Relaxed point defects in ScTiN2 (R-3m)

Each is one defect in a periodic cell, named by the atoms that it adds and removes. Nearby atoms may have rearranged, and its site needn't be the most stable one. Unless it was free, the lattice is the bulk crystal's, which may come from another functional.

O in place of one N atom (N49OSc25Ti25), relaxed in r2SCAN:
100
Lattice="-7.6708 -4.4287 5.0513 0 8.8574 5.0513 -7.6708 4.4287 -5.0513" pbc="T T T"
Sc -7.668 4.43 -5.033
Ti -9.28 3.499 -2.559
Ti -6.057 3.5 -2.559
Ti -7.668 6.291 -2.559
N -12.273 1.771 -1.333
N -9.2 1.785 -1.33
N -6.137 1.785 -1.33
N -3.063 1.771 -1.333
N -10.725 4.426 -1.33
O -7.668 4.43 -1.296
N -4.612 4.426 -1.33
N -9.194 7.079 -1.33
N -6.143 7.079 -1.33
N -7.668 9.748 -1.333
Sc -3.067 0.006 -0.008
Sc -7.668 2.637 0.029
Sc -10.739 2.657 0.004
Sc -4.597 2.657 0.004
Sc -9.221 5.327 0.029
Sc -6.115 5.327 0.028
Sc -7.668 7.976 0.004
N -13.809 0.885 1.347
N -10.736 0.886 1.334
N -7.668 0.889 1.328
N -4.6 0.886 1.334
N -1.527 0.885 1.346
N -12.272 3.545 1.334
N -9.198 3.547 1.324
N -6.139 3.547 1.324
N -3.065 3.545 1.334
N -10.735 6.201 1.328
N -7.668 6.196 1.324
N -4.601 6.201 1.328
N -9.204 8.859 1.334
N -6.133 8.859 1.334
N -7.668 11.521 1.346
Ti -10.721 -0.879 2.53
Ti -7.668 -0.873 2.522
Ti -4.615 -0.88 2.53
Ti -12.279 1.768 2.524
Ti -9.207 1.775 2.529
Ti -6.129 1.774 2.529
Ti -3.057 1.768 2.524
Ti -13.793 4.441 2.53
Ti -10.737 4.425 2.529
Ti -7.668 4.43 2.527
Ti -4.599 4.425 2.529
Ti -1.543 4.441 2.53
Ti -12.261 7.082 2.522
Ti -9.199 7.091 2.529
Ti -6.138 7.091 2.529
Ti -3.075 7.082 2.523
Ti -10.74 9.729 2.53
Ti -4.597 9.729 2.53
Ti -7.668 9.754 2.524
N -7.668 -2.659 3.718
N -9.203 0.002 3.72
N -6.134 0.002 3.72
N -10.736 2.659 3.722
N -7.668 2.659 3.72
N -4.6 2.659 3.722
N -12.27 5.315 3.72
N -9.202 5.316 3.72
N -6.134 5.316 3.72
N -3.066 5.315 3.72
N -13.807 7.975 3.718
N -10.736 7.973 3.72
N -7.668 7.973 3.722
N -4.601 7.973 3.72
N -1.529 7.974 3.718
Sc -9.207 -1.771 5.043
Sc -6.13 -1.771 5.043
Sc -10.734 0.886 5.048
Sc -4.603 0.886 5.048
Sc -12.27 3.547 5.048
Sc -3.066 3.547 5.048
Sc -13.808 6.199 5.043
Sc -1.528 6.199 5.044
Sc -12.27 8.863 5.043
Sc -9.205 8.857 5.048
Sc -6.132 8.857 5.048
Sc -7.668 0.882 5.055
Sc -9.204 3.544 5.055
Sc -6.133 3.544 5.055
Sc -10.741 6.204 5.054
Sc -7.668 6.203 5.055
Sc -4.596 6.204 5.055
N -7.668 -0.894 6.383
N -9.202 1.775 6.384
N -6.135 1.775 6.384
N -10.734 4.43 6.384
N -7.668 4.43 6.386
N -4.602 4.43 6.384
N -12.279 7.092 6.383
N -9.201 7.086 6.384
N -6.136 7.086 6.384
N -3.058 7.092 6.382
Ti -7.668 2.66 7.58
Ti -9.201 5.315 7.58
Ti -6.136 5.315 7.58
